Relaxed structures from a DFT study of the etch step (*Ge)(*GeH)(*Si)Si(OH) + H2O(g) + H2O(g) → (*GeH)(*Si)Si(OH)2 + *GeH + H2O(g) (H2O breaking the Si-Ge back bond, with a second H2O as the proton's relay) on Si0.5Ge0.5(100)-(2×1), with one H on each dimer atom

They can include metastable forms, forms that only their symmetry keeps from distorting, and reference structures, such as a clean host or a free molecule. Many lattices were held, and may come from another functional. Learned potentials proposed many of the starting structures, and made any amorphous part.

A slab (28 Ge, 28 H, 3 O and 28 Si atoms), relaxed in r2SCAN+rVV10 with the first 32 atoms held:
87
Lattice="11.0667 0 0 0 11.0667 0 0 0 27.5" pbc="T T F"
H 3.598 0.842 6.015
H 9.121 0.841 6.005
H 4.704 1.916 6.021
H 10.257 1.954 6.036
H 0.807 3.582 6.037
H 6.372 3.599 6.017
H 1.93 4.685 6.029
H 7.483 4.721 6.046
H 9.133 6.326 6.044
H 3.584 6.371 6
H 4.724 7.489 6.036
H 10.237 7.505 6.044
H 0.831 9.102 6.049
H 6.342 9.119 6.042
H 1.928 10.234 6.017
H 7.467 10.225 6.018
Ge 2.767 0 6.959
Ge 8.3 0 6.959
Si 0 2.767 6.959
Ge 5.533 2.767 6.959
Ge 2.767 5.533 6.959
Si 8.3 5.533 6.959
Si 0 8.3 6.959
Si 5.533 8.3 6.959
Si 1.383 1.383 8.343
Ge 6.917 1.383 8.343
Si 4.15 4.15 8.343
Ge 9.683 4.15 8.343
Si 1.383 6.917 8.343
Si 6.917 6.917 8.343
Ge 4.15 9.683 8.343
Ge 9.683 9.683 8.343
Si 2.725 2.81 9.672
Si 0.056 5.513 9.704
Ge 5.532 5.535 9.728
Ge 2.756 8.276 9.749
Si 8.254 8.299 9.687
Si 5.547 11.048 9.719
Ge -0.001 0.044 9.763
Ge 8.332 2.741 9.79
Ge 4.117 1.392 10.994
Ge 9.664 6.899 10.988
Si 1.38 4.136 11.134
Si 6.934 4.164 11.07
Si 1.399 9.703 11.064
Si 9.716 1.397 11.23
Ge 4.159 6.914 11.241
Ge 6.889 9.648 11.169
Ge 5.535 2.781 12.387
Si 8.281 5.541 12.366
Ge 11.052 8.325 12.371
Si 2.771 11.055 12.365
Si 0.053 2.768 12.559
Ge 8.328 11.041 12.614
Ge 2.738 5.484 12.652
Si 5.531 8.293 12.672
Si 1.445 1.29 13.809
Ge 9.649 4.218 13.837
Ge 6.836 1.407 13.925
Si 6.983 6.814 13.864
Si 9.765 9.615 13.903
Si 4.063 9.765 13.857
Ge 4.248 4.083 14.002
Ge 1.29 6.999 13.951
Si 5.002 0.434 15.117
Ge 3.259 2.151 15.137
Ge 7.794 3.292 15.117
Si 10.503 6.053 15.119
Ge 8.786 7.794 15.122
Si 0.465 10.625 15.06
Si 6.088 5.077 15.2
Ge 2.221 8.922 15.151
O 4.404 6.945 15.722
H 3.721 6.404 16.187
H 0.108 11.051 16.446
H 5.352 0.029 16.512
H 10.822 5.648 16.531
H 4.93 7.3 16.45
H 2.82 2.467 16.599
H 8.227 2.934 16.57
H 8.374 8.158 16.568
H 2.53 8.662 16.641
H 1.658 5.485 16.813
H 2.784 4.444 16.934
O 5.995 5.294 16.859
O 2.597 5.389 17.023
H 6.584 4.704 17.342

A slab (28 Ge, 28 H, 3 O and 28 Si atoms), relaxed in r2SCAN+rVV10 with the first 32 atoms held:
87
Lattice="11.0667 0 0 0 11.0667 0 0 0 27.5" pbc="T T F"
H 3.598 0.842 6.015
H 9.121 0.841 6.005
H 4.704 1.916 6.021
H 10.257 1.954 6.036
H 0.807 3.582 6.037
H 6.372 3.599 6.017
H 1.93 4.685 6.029
H 7.483 4.721 6.046
H 9.133 6.326 6.044
H 3.584 6.371 6
H 4.724 7.489 6.036
H 10.237 7.505 6.044
H 0.831 9.102 6.049
H 6.342 9.119 6.042
H 1.928 10.234 6.017
H 7.467 10.225 6.018
Ge 2.767 0 6.959
Ge 8.3 0 6.959
Si 0 2.767 6.959
Ge 5.533 2.767 6.959
Ge 2.767 5.533 6.959
Si 8.3 5.533 6.959
Si 0 8.3 6.959
Si 5.533 8.3 6.959
Si 1.383 1.383 8.343
Ge 6.917 1.383 8.343
Si 4.15 4.15 8.343
Ge 9.683 4.15 8.343
Si 1.383 6.917 8.343
Si 6.917 6.917 8.343
Ge 4.15 9.683 8.343
Ge 9.683 9.683 8.343
Si 2.728 2.803 9.666
Si 0.022 5.523 9.698
Ge 5.537 5.536 9.726
Ge 2.768 8.278 9.743
Si 8.255 8.294 9.699
Si 5.556 11.026 9.726
Ge 11.065 0.051 9.762
Ge 8.333 2.755 9.793
Ge 4.131 1.38 10.98
Ge 9.639 6.89 11.028
Si 1.415 9.712 11.045
Si 1.336 4.124 11.085
Si 6.946 4.187 11.08
Si 9.714 1.409 11.231
Ge 4.172 6.915 11.239
Ge 6.899 9.627 11.208
Ge 0.006 8.337 12.341
Ge 5.548 2.781 12.353
Si 2.787 11.054 12.359
Ge 2.666 5.49 12.547
Si 8.257 5.537 12.452
Ge 8.331 0.007 12.627
Si 0.058 2.765 12.569
Si 5.548 8.249 12.736
Si 1.483 1.298 13.816
Ge 4.092 4.017 13.82
Ge 6.826 1.453 13.937
Ge 9.679 4.223 13.879
Ge 1.312 7.002 13.91
Si 9.83 9.668 13.86
Si 4.101 9.785 13.854
Si 7.034 6.824 14.034
H 5.057 4.994 14.518
Si 4.998 0.472 15.129
Si 10.56 6.092 15.121
Ge 8.893 7.893 15.107
Ge 2.266 8.901 15.115
Si 0.522 10.626 15.058
Ge 3.254 2.184 15.171
Ge 7.926 3.19 15.244
Si 6.815 5.261 15.897
H 5.354 0.055 16.517
H 3.585 5.356 16.548
O 2.619 5.456 16.465
H 10.855 5.721 16.541
H 8.546 8.32 16.548
H 0.161 11.025 16.45
H 2.817 2.56 16.598
H 8.529 2.613 16.552
H 2.642 8.546 16.579
H 2.452 6.366 16.736
O 5.391 5.203 16.764
H 8.74 5.693 17.086
O 7.781 5.742 17.162
H 5.587 5.29 17.706

A slab (28 Ge, 28 H, 3 O and 28 Si atoms), relaxed in r2SCAN+rVV10 with the first 32 atoms held:
87
Lattice="11.0667 0 0 0 11.0667 0 0 0 27.5" pbc="T T F"
H 3.598 0.842 6.015
H 9.121 0.841 6.005
H 4.704 1.916 6.021
H 10.257 1.954 6.036
H 0.807 3.582 6.037
H 6.372 3.599 6.017
H 1.93 4.685 6.029
H 7.483 4.721 6.046
H 9.133 6.326 6.044
H 3.584 6.371 6
H 4.724 7.489 6.036
H 10.237 7.505 6.044
H 0.831 9.102 6.049
H 6.342 9.119 6.042
H 1.928 10.234 6.017
H 7.467 10.225 6.018
Ge 2.767 0 6.959
Ge 8.3 0 6.959
Si 0 2.767 6.959
Ge 5.533 2.767 6.959
Ge 2.767 5.533 6.959
Si 8.3 5.533 6.959
Si 0 8.3 6.959
Si 5.533 8.3 6.959
Si 1.383 1.383 8.343
Ge 6.917 1.383 8.343
Si 4.15 4.15 8.343
Ge 9.683 4.15 8.343
Si 1.383 6.917 8.343
Si 6.917 6.917 8.343
Ge 4.15 9.683 8.343
Ge 9.683 9.683 8.343
Si 2.724 2.809 9.673
Si 0.053 5.513 9.704
Ge 5.533 5.534 9.727
Ge 2.755 8.279 9.747
Si 8.255 8.3 9.689
Si 5.547 11.049 9.718
Ge 0 0.044 9.764
Ge 8.332 2.74 9.792
Ge 4.117 1.39 10.994
Ge 9.662 6.896 10.991
Si 1.372 4.13 11.133
Si 6.935 4.165 11.07
Si 1.401 9.705 11.066
Si 9.717 1.397 11.234
Ge 4.165 6.922 11.233
Ge 6.896 9.658 11.172
Ge 5.535 2.782 12.382
Si 8.277 5.54 12.372
Ge 11.05 8.326 12.368
Si 2.777 11.051 12.371
Si 0.047 2.765 12.572
Ge 2.734 5.49 12.625
Ge 8.332 11.049 12.629
Si 5.537 8.302 12.666
Si 1.457 1.292 13.817
Ge 6.831 1.424 13.937
Ge 9.643 4.223 13.854
Si 6.98 6.824 13.866
Ge 1.287 6.989 13.938
Si 9.767 9.607 13.912
Si 4.081 9.771 13.868
Ge 4.229 4.087 13.977
Si 4.992 0.458 15.127
Si 10.526 6.041 15.141
Ge 8.799 7.776 15.129
Ge 2.229 8.91 15.131
Si 0.477 10.617 15.06
Ge 3.251 2.179 15.157
Ge 7.8 3.294 15.163
Si 6.088 5.045 15.157
H 5.347 0.069 16.525
H 10.874 5.649 16.542
H 0.137 11.028 16.454
H 2.815 2.515 16.602
H 8.21 2.949 16.614
H 8.39 8.151 16.574
H 2.551 8.629 16.615
O 5.794 5.452 16.729
H 5.803 7.354 16.937
O 5.241 8.148 16.884
H 4.845 5.5 17.013
H 2.562 6.056 17.021
H 5.723 8.852 17.33
H 3.669 7.058 17.41
O 3.374 6.136 17.532

A slab (28 Ge, 28 H, 3 O and 28 Si atoms), relaxed in r2SCAN+rVV10 with the first 32 atoms held:
87
Lattice="11.0667 0 0 0 11.0667 0 0 0 27.5" pbc="T T F"
H 3.598 0.842 6.015
H 9.121 0.841 6.005
H 4.704 1.916 6.021
H 10.257 1.954 6.036
H 0.807 3.582 6.037
H 6.372 3.599 6.017
H 1.93 4.685 6.029
H 7.483 4.721 6.046
H 9.133 6.326 6.044
H 3.584 6.371 6
H 4.724 7.489 6.036
H 10.237 7.505 6.044
H 0.831 9.102 6.049
H 6.342 9.119 6.042
H 1.928 10.234 6.017
H 7.467 10.225 6.018
Ge 2.767 0 6.959
Ge 8.3 0 6.959
Si 0 2.767 6.959
Ge 5.533 2.767 6.959
Ge 2.767 5.533 6.959
Si 8.3 5.533 6.959
Si 0 8.3 6.959
Si 5.533 8.3 6.959
Si 1.383 1.383 8.343
Ge 6.917 1.383 8.343
Si 4.15 4.15 8.343
Ge 9.683 4.15 8.343
Si 1.383 6.917 8.343
Si 6.917 6.917 8.343
Ge 4.15 9.683 8.343
Ge 9.683 9.683 8.343
Si 2.724 2.808 9.673
Si 0.052 5.514 9.704
Ge 5.534 5.535 9.727
Ge 2.755 8.279 9.747
Si 8.253 8.302 9.689
Si 5.547 11.048 9.718
Ge 0 0.045 9.764
Ge 8.333 2.74 9.791
Ge 4.115 1.386 10.992
Ge 9.66 6.897 10.991
Si 1.369 4.13 11.131
Si 6.937 4.166 11.068
Si 1.401 9.705 11.066
Si 9.715 1.395 11.235
Ge 4.169 6.926 11.233
Ge 6.895 9.66 11.174
Ge 5.537 2.778 12.374
Si 8.274 5.543 12.373
Ge 11.047 8.329 12.367
Si 2.779 11.048 12.372
Si 0.044 2.764 12.571
Ge 2.734 5.492 12.617
Ge 8.33 11.052 12.636
Si 5.54 8.304 12.671
Si 1.454 1.29 13.813
Ge 6.831 1.432 13.942
Ge 9.64 4.224 13.852
Si 6.983 6.829 13.871
Ge 1.29 6.992 13.931
Si 9.769 9.608 13.918
Si 4.086 9.773 13.872
Ge 4.23 4.086 13.961
Si 4.991 0.464 15.128
Ge 3.25 2.182 15.144
Si 10.532 6.041 15.134
Ge 8.806 7.773 15.136
Ge 2.234 8.908 15.128
Si 0.48 10.616 15.065
Ge 7.794 3.307 15.169
Si 6.077 5.054 15.152
H 5.341 0.085 16.529
H 10.89 5.639 16.531
O 5.32 8.202 16.541
H 0.144 11.031 16.459
H 2.812 2.528 16.588
H 8.202 2.963 16.62
H 8.406 8.142 16.584
H 2.564 8.612 16.612
O 5.731 5.476 16.713
H 2.396 5.53 16.843
H 5.71 7.339 16.775
H 4.77 5.481 16.947
H 3.132 6.865 17.05
H 5.828 8.86 17.024
O 3.169 5.92 17.267

A slab (28 Ge, 28 H, 3 O and 28 Si atoms), relaxed in r2SCAN+rVV10 with the first 32 atoms held:
87
Lattice="11.0667 0 0 0 11.0667 0 0 0 27.5" pbc="T T F"
H 3.598 0.842 6.015
H 9.121 0.841 6.005
H 4.704 1.916 6.021
H 10.257 1.954 6.036
H 0.807 3.582 6.037
H 6.372 3.599 6.017
H 1.93 4.685 6.029
H 7.483 4.721 6.046
H 9.133 6.326 6.044
H 3.584 6.371 6
H 4.724 7.489 6.036
H 10.237 7.505 6.044
H 0.831 9.102 6.049
H 6.342 9.119 6.042
H 1.928 10.234 6.017
H 7.467 10.225 6.018
Ge 2.767 0 6.959
Ge 8.3 0 6.959
Si 0 2.767 6.959
Ge 5.533 2.767 6.959
Ge 2.767 5.533 6.959
Si 8.3 5.533 6.959
Si 0 8.3 6.959
Si 5.533 8.3 6.959
Si 1.383 1.383 8.343
Ge 6.917 1.383 8.343
Si 4.15 4.15 8.343
Ge 9.683 4.15 8.343
Si 1.383 6.917 8.343
Si 6.917 6.917 8.343
Ge 4.15 9.683 8.343
Ge 9.683 9.683 8.343
Si 2.725 2.81 9.671
Si 0.054 5.513 9.705
Ge 5.534 5.534 9.728
Ge 2.755 8.279 9.749
Si 8.254 8.298 9.687
Si 5.547 11.047 9.718
Ge 0.002 0.043 9.764
Ge 8.333 2.741 9.791
Ge 4.114 1.387 10.99
Ge 9.661 6.898 10.991
Si 1.379 4.135 11.132
Si 6.936 4.164 11.071
Si 1.399 9.703 11.07
Si 9.717 1.396 11.232
Ge 4.165 6.922 11.235
Ge 6.892 9.648 11.17
Ge 5.531 2.781 12.378
Si 8.272 5.546 12.375
Ge 11.054 8.317 12.372
Si 2.779 11.049 12.372
Si 0.056 2.765 12.561
Ge 2.736 5.497 12.635
Ge 8.332 11.038 12.619
Si 5.529 8.301 12.676
Si 1.46 1.297 13.811
Ge 9.667 4.235 13.836
Ge 6.817 1.395 13.919
Si 6.981 6.834 13.883
Si 9.768 9.607 13.909
Si 4.076 9.771 13.876
Ge 4.228 4.086 13.981
Ge 1.297 6.998 13.952
Si 4.993 0.445 15.143
Ge 7.833 3.255 15.108
Si 6.131 5.003 15.114
Si 10.535 6.045 15.144
Ge 8.807 7.777 15.14
Ge 2.219 8.923 15.14
Si 0.473 10.629 15.054
Ge 3.26 2.173 15.154
H 0.123 11.048 16.444
H 5.354 0.068 16.537
H 10.864 5.634 16.545
O 5.239 8.133 16.458
H 2.816 2.517 16.598
H 8.193 2.968 16.595
H 4.405 7.66 16.603
H 8.395 8.147 16.585
H 2.537 8.649 16.624
O 3.182 5.989 16.687
O 5.847 5.319 16.758
H 5.894 7.522 16.815
H 3.956 5.48 16.978
H 2.432 5.672 17.199
H 6.379 4.768 17.342

A slab (28 Ge, 28 H, 3 O and 28 Si atoms), relaxed in r2SCAN+rVV10 with the first 32 atoms held:
87
Lattice="11.0667 0 0 0 11.0667 0 0 0 27.5" pbc="T T F"
H 3.598 0.842 6.015
H 9.121 0.841 6.005
H 4.704 1.916 6.021
H 10.257 1.954 6.036
H 0.807 3.582 6.037
H 6.372 3.599 6.017
H 1.93 4.685 6.029
H 7.483 4.721 6.046
H 9.133 6.326 6.044
H 3.584 6.371 6
H 4.724 7.489 6.036
H 10.237 7.505 6.044
H 0.831 9.102 6.049
H 6.342 9.119 6.042
H 1.928 10.234 6.017
H 7.467 10.225 6.018
Ge 2.767 0 6.959
Ge 8.3 0 6.959
Si 0 2.767 6.959
Ge 5.533 2.767 6.959
Ge 2.767 5.533 6.959
Si 8.3 5.533 6.959
Si 0 8.3 6.959
Si 5.533 8.3 6.959
Si 1.383 1.383 8.343
Ge 6.917 1.383 8.343
Si 4.15 4.15 8.343
Ge 9.683 4.15 8.343
Si 1.383 6.917 8.343
Si 6.917 6.917 8.343
Ge 4.15 9.683 8.343
Ge 9.683 9.683 8.343
Si 2.724 2.81 9.673
Si 0.054 5.514 9.704
Ge 5.533 5.534 9.728
Ge 2.755 8.279 9.748
Si 8.254 8.299 9.688
Si 5.547 11.048 9.718
Ge 0 0.044 9.764
Ge 8.333 2.74 9.791
Ge 4.117 1.39 10.991
Ge 9.663 6.897 10.99
Si 1.376 4.135 11.133
Si 6.935 4.163 11.07
Si 1.397 9.702 11.067
Si 9.717 1.397 11.234
Ge 4.16 6.918 11.235
Ge 6.892 9.653 11.17
Ge 5.531 2.783 12.382
Si 8.277 5.541 12.369
Ge 11.054 8.317 12.372
Si 2.773 11.054 12.366
Si 0.05 2.77 12.565
Ge 2.736 5.489 12.638
Ge 8.331 11.042 12.622
Si 5.532 8.297 12.668
Si 1.456 1.299 13.811
Ge 9.649 4.226 13.847
Ge 6.831 1.414 13.925
Si 6.984 6.825 13.868
Si 9.766 9.606 13.907
Si 4.071 9.769 13.862
Ge 4.242 4.092 13.987
Ge 1.289 6.985 13.951
Si 0.469 10.63 15.05
Si 4.991 0.452 15.117
Ge 3.256 2.179 15.149
Ge 7.815 3.27 15.148
Si 10.525 6.041 15.145
Ge 8.8 7.778 15.133
Ge 2.211 8.918 15.126
Si 6.124 5.032 15.154
H 0.128 11.043 16.445
H 5.345 0.05 16.515
H 10.863 5.636 16.545
H 2.819 2.504 16.6
H 8.223 2.932 16.601
H 8.382 8.154 16.574
H 2.522 8.661 16.619
O 5.829 5.389 16.747
O 3.134 5.974 16.811
O 5.176 7.938 16.811
H 5.807 6.355 16.936
H 4.24 7.69 16.917
H 3.913 5.41 16.957
H 2.382 5.513 17.193
H 5.29 8.775 17.271

A slab (28 Ge, 26 H, 2 O and 28 Si atoms), relaxed in r2SCAN+rVV10 with the first 32 atoms held:
84
Lattice="11.0667 0 0 0 11.0667 0 0 0 27.5" pbc="T T F"
H 3.598 0.842 6.015
H 9.121 0.841 6.005
H 4.704 1.916 6.021
H 10.257 1.954 6.036
H 0.807 3.582 6.037
H 6.372 3.599 6.017
H 1.93 4.685 6.029
H 7.483 4.721 6.046
H 9.133 6.326 6.044
H 3.584 6.371 6
H 4.724 7.489 6.036
H 10.237 7.505 6.044
H 0.831 9.102 6.049
H 6.342 9.119 6.042
H 1.928 10.234 6.017
H 7.467 10.225 6.018
Ge 2.767 0 6.959
Ge 8.3 0 6.959
Si 0 2.767 6.959
Ge 5.533 2.767 6.959
Ge 2.767 5.533 6.959
Si 8.3 5.533 6.959
Si 0 8.3 6.959
Si 5.533 8.3 6.959
Si 1.383 1.383 8.343
Ge 6.917 1.383 8.343
Si 4.15 4.15 8.343
Ge 9.683 4.15 8.343
Si 1.383 6.917 8.343
Si 6.917 6.917 8.343
Ge 4.15 9.683 8.343
Ge 9.683 9.683 8.343
Si 2.727 2.803 9.666
Si 0.02 5.525 9.698
Ge 5.536 5.539 9.727
Ge 2.768 8.28 9.744
Si 8.255 8.294 9.701
Si 5.56 11.022 9.723
Ge 11.065 0.05 9.762
Ge 8.334 2.755 9.793
Ge 4.127 1.369 10.973
Ge 9.634 6.887 11.033
Si 1.414 9.712 11.048
Si 1.329 4.122 11.082
Si 6.947 4.188 11.078
Si 9.714 1.408 11.232
Ge 4.176 6.925 11.241
Ge 6.903 9.631 11.213
Ge 5.555 2.765 12.334
Ge 0.002 8.338 12.344
Si 2.786 11.054 12.363
Ge 2.661 5.496 12.53
Si 8.25 5.538 12.46
Ge 8.334 0.01 12.636
Si 0.053 2.767 12.572
Si 5.553 8.258 12.743
Si 1.489 1.308 13.818
Ge 4.115 4.033 13.782
Ge 6.83 1.466 13.944
Ge 9.669 4.221 13.886
Ge 1.314 7.011 13.911
Si 9.841 9.675 13.872
Si 4.1 9.791 13.862
Si 7.027 6.824 14.043
H 5.084 5.041 14.424
Si 4.999 0.486 15.13
Si 10.565 6.084 15.122
Ge 8.897 7.892 15.109
Ge 2.279 8.898 15.136
Si 0.539 10.63 15.069
Ge 3.27 2.217 15.154
Ge 7.906 3.217 15.259
Si 6.741 5.269 15.909
H 5.35 0.083 16.523
H 10.887 5.706 16.536
H 0.166 11.034 16.456
H 2.828 2.609 16.578
H 8.509 2.626 16.56
H 8.553 8.311 16.555
H 2.66 8.533 16.589
O 5.276 5.147 16.663
H 8.598 5.883 17.122
O 7.646 5.772 17.206
H 5.363 5.316 17.608

A slab (28 Ge, 26 H, 2 O and 28 Si atoms), relaxed in r2SCAN+rVV10 with the first 32 atoms held:
84
Lattice="11.0667 0 0 0 11.0667 0 0 0 27.5" pbc="T T F"
H 3.598 0.842 6.015
H 9.121 0.841 6.005
H 4.704 1.916 6.021
H 10.257 1.954 6.036
H 0.807 3.582 6.037
H 6.372 3.599 6.017
H 1.93 4.685 6.029
H 7.483 4.721 6.046
H 9.133 6.326 6.044
H 3.584 6.371 6
H 4.724 7.489 6.036
H 10.237 7.505 6.044
H 0.831 9.102 6.049
H 6.342 9.119 6.042
H 1.928 10.234 6.017
H 7.467 10.225 6.018
Ge 2.767 0 6.959
Ge 8.3 0 6.959
Si 0 2.767 6.959
Ge 5.533 2.767 6.959
Ge 2.767 5.533 6.959
Si 8.3 5.533 6.959
Si 0 8.3 6.959
Si 5.533 8.3 6.959
Si 1.383 1.383 8.343
Ge 6.917 1.383 8.343
Si 4.15 4.15 8.343
Ge 9.683 4.15 8.343
Si 1.383 6.917 8.343
Si 6.917 6.917 8.343
Ge 4.15 9.683 8.343
Ge 9.683 9.683 8.343
Si 2.726 2.804 9.666
Si 0.021 5.525 9.697
Ge 5.537 5.537 9.727
Ge 2.767 8.281 9.744
Si 8.256 8.292 9.7
Si 5.559 11.023 9.723
Ge 11.064 0.051 9.763
Ge 8.333 2.754 9.794
Ge 4.127 1.373 10.974
Ge 9.637 6.887 11.031
Si 1.41 9.709 11.048
Si 1.326 4.119 11.082
Si 6.953 4.193 11.081
Si 9.713 1.409 11.233
Ge 4.178 6.925 11.238
Ge 6.904 9.63 11.207
Ge 5.563 2.765 12.336
Ge 11.062 8.341 12.347
Si 2.785 11.051 12.36
Ge 2.65 5.507 12.525
Si 8.262 5.538 12.463
Ge 8.335 0.004 12.631
Si 0.046 2.772 12.577
Si 5.556 8.256 12.738
Si 1.471 1.292 13.81
Ge 4.083 4.011 13.764
Ge 6.83 1.453 13.94
Ge 9.672 4.225 13.907
Ge 1.288 6.998 13.914
Si 9.823 9.662 13.882
Si 4.094 9.78 13.857
Si 7.032 6.823 14.036
H 5.026 4.996 14.492
Si 4.996 0.473 15.123
Ge 3.253 2.185 15.142
Ge 8.894 7.877 15.134
Ge 2.27 8.884 15.126
Si 0.528 10.617 15.066
Si 10.56 6.081 15.169
Ge 7.908 3.19 15.257
Si 6.78 5.254 15.897
H 4.579 5.133 16.426
H 5.341 0.085 16.521
H 0.168 11.029 16.455
H 2.829 2.601 16.568
H 8.493 2.601 16.562
H 10.957 5.708 16.554
H 8.521 8.336 16.562
H 2.658 8.526 16.58
O 5.431 5.279 16.846
O 7.937 5.67 17.006
H 7.649 6.248 17.72

A slab (28 Ge, 26 H, 2 O and 28 Si atoms), relaxed in r2SCAN+rVV10 with the first 32 atoms held:
84
Lattice="11.0667 0 0 0 11.0667 0 0 0 27.5" pbc="T T F"
H 3.598 0.842 6.015
H 9.121 0.841 6.005
H 4.704 1.916 6.021
H 10.257 1.954 6.036
H 0.807 3.582 6.037
H 6.372 3.599 6.017
H 1.93 4.685 6.029
H 7.483 4.721 6.046
H 9.133 6.326 6.044
H 3.584 6.371 6
H 4.724 7.489 6.036
H 10.237 7.505 6.044
H 0.831 9.102 6.049
H 6.342 9.119 6.042
H 1.928 10.234 6.017
H 7.467 10.225 6.018
Ge 2.767 0 6.959
Ge 8.3 0 6.959
Si 0 2.767 6.959
Ge 5.533 2.767 6.959
Ge 2.767 5.533 6.959
Si 8.3 5.533 6.959
Si 0 8.3 6.959
Si 5.533 8.3 6.959
Si 1.383 1.383 8.343
Ge 6.917 1.383 8.343
Si 4.15 4.15 8.343
Ge 9.683 4.15 8.343
Si 1.383 6.917 8.343
Si 6.917 6.917 8.343
Ge 4.15 9.683 8.343
Ge 9.683 9.683 8.343
Si 2.727 2.803 9.667
Si 0.021 5.524 9.698
Ge 5.538 5.538 9.727
Ge 2.767 8.281 9.744
Si 8.255 8.293 9.701
Si 5.559 11.023 9.723
Ge 11.064 0.052 9.762
Ge 8.333 2.754 9.793
Ge 4.129 1.372 10.974
Ge 9.635 6.887 11.034
Si 1.412 9.712 11.047
Si 1.328 4.12 11.082
Si 6.948 4.188 11.08
Si 9.714 1.41 11.233
Ge 4.176 6.923 11.238
Ge 6.904 9.632 11.21
Ge 5.554 2.769 12.339
Ge 0.001 8.34 12.346
Si 2.787 11.052 12.361
Ge 2.658 5.499 12.526
Si 8.26 5.531 12.462
Ge 8.33 0.014 12.635
Si 0.051 2.768 12.576
Si 5.553 8.258 12.737
Si 1.487 1.303 13.816
Ge 4.105 4.032 13.783
Ge 6.828 1.466 13.946
Ge 9.675 4.22 13.903
Ge 1.305 7.002 13.908
Si 9.84 9.684 13.873
Si 4.098 9.786 13.86
Si 7.031 6.823 14.033
H 5.063 5.035 14.443
Si 4.996 0.482 15.126
Ge 8.916 7.879 15.088
Ge 2.278 8.885 15.13
Si 0.544 10.626 15.07
Ge 3.265 2.211 15.152
Si 10.575 6.076 15.15
Ge 7.912 3.205 15.266
Si 6.757 5.261 15.886
H 5.347 0.079 16.52
H 8.54 8.301 16.542
H 0.172 11.031 16.457
H 2.825 2.603 16.578
H 8.5 2.61 16.57
H 10.938 5.724 16.551
H 2.661 8.526 16.584
O 5.302 5.172 16.674
O 7.836 5.687 17.076
H 7.998 6.624 17.244
H 5.422 5.218 17.629

A slab (28 Ge, 26 H, 2 O and 28 Si atoms), relaxed in r2SCAN+rVV10 with the first 32 atoms held:
84
Lattice="11.0667 0 0 0 11.0667 0 0 0 27.5" pbc="T T F"
H 3.598 0.842 6.015
H 9.121 0.841 6.006
H 4.704 1.916 6.021
H 10.257 1.954 6.036
H 0.807 3.582 6.037
H 6.372 3.599 6.017
H 1.93 4.685 6.029
H 7.483 4.721 6.046
H 9.133 6.326 6.044
H 3.584 6.371 6
H 4.724 7.488 6.036
H 10.237 7.505 6.044
H 0.831 9.102 6.049
H 6.342 9.119 6.042
H 1.928 10.234 6.017
H 7.467 10.225 6.018
Ge 2.767 0 6.959
Ge 8.3 0 6.959
Si 0 2.767 6.959
Ge 5.533 2.767 6.959
Ge 2.767 5.533 6.959
Si 8.3 5.533 6.959
Si 0 8.3 6.959
Si 5.533 8.3 6.959
Si 1.383 1.383 8.343
Ge 6.917 1.383 8.343
Si 4.15 4.15 8.343
Ge 9.683 4.15 8.343
Si 1.383 6.917 8.343
Si 6.917 6.917 8.343
Ge 4.15 9.683 8.343
Ge 9.683 9.683 8.343
Si 2.727 2.803 9.667
Si 0.02 5.524 9.697
Ge 5.538 5.537 9.728
Ge 2.768 8.28 9.744
Si 8.256 8.292 9.701
Si 5.559 11.025 9.725
Ge 11.064 0.051 9.763
Ge 8.332 2.753 9.795
Ge 4.129 1.375 10.979
Ge 9.636 6.885 11.032
Si 1.411 9.71 11.048
Si 1.326 4.118 11.081
Si 6.952 4.192 11.084
Si 9.713 1.409 11.234
Ge 4.178 6.922 11.24
Ge 6.904 9.631 11.208
Ge 5.563 2.769 12.347
Ge 11.063 8.339 12.345
Si 2.786 11.05 12.361
Ge 2.649 5.504 12.525
Si 8.263 5.535 12.466
Ge 8.334 0.006 12.635
Si 0.048 2.77 12.577
Si 5.558 8.255 12.737
Si 1.471 1.289 13.812
Ge 4.076 4.01 13.777
Ge 6.83 1.456 13.95
Ge 9.676 4.222 13.91
Ge 1.29 6.997 13.911
Si 9.824 9.661 13.878
Si 4.097 9.78 13.856
Si 7.032 6.82 14.038
H 5.006 5.002 14.511
Si 4.997 0.47 15.128
Ge 8.898 7.876 15.13
Ge 2.272 8.882 15.123
Si 0.528 10.613 15.066
Ge 3.249 2.181 15.151
Si 10.564 6.082 15.168
Ge 7.917 3.189 15.27
Si 6.789 5.258 15.908
H 4.589 5.154 16.442
H 5.344 0.069 16.523
H 0.167 11.023 16.455
H 2.82 2.594 16.576
H 8.506 2.59 16.569
H 10.961 5.714 16.555
H 8.529 8.338 16.558
H 2.658 8.525 16.578
O 5.443 5.292 16.86
O 7.951 5.675 17.01
H 7.682 6.286 17.704
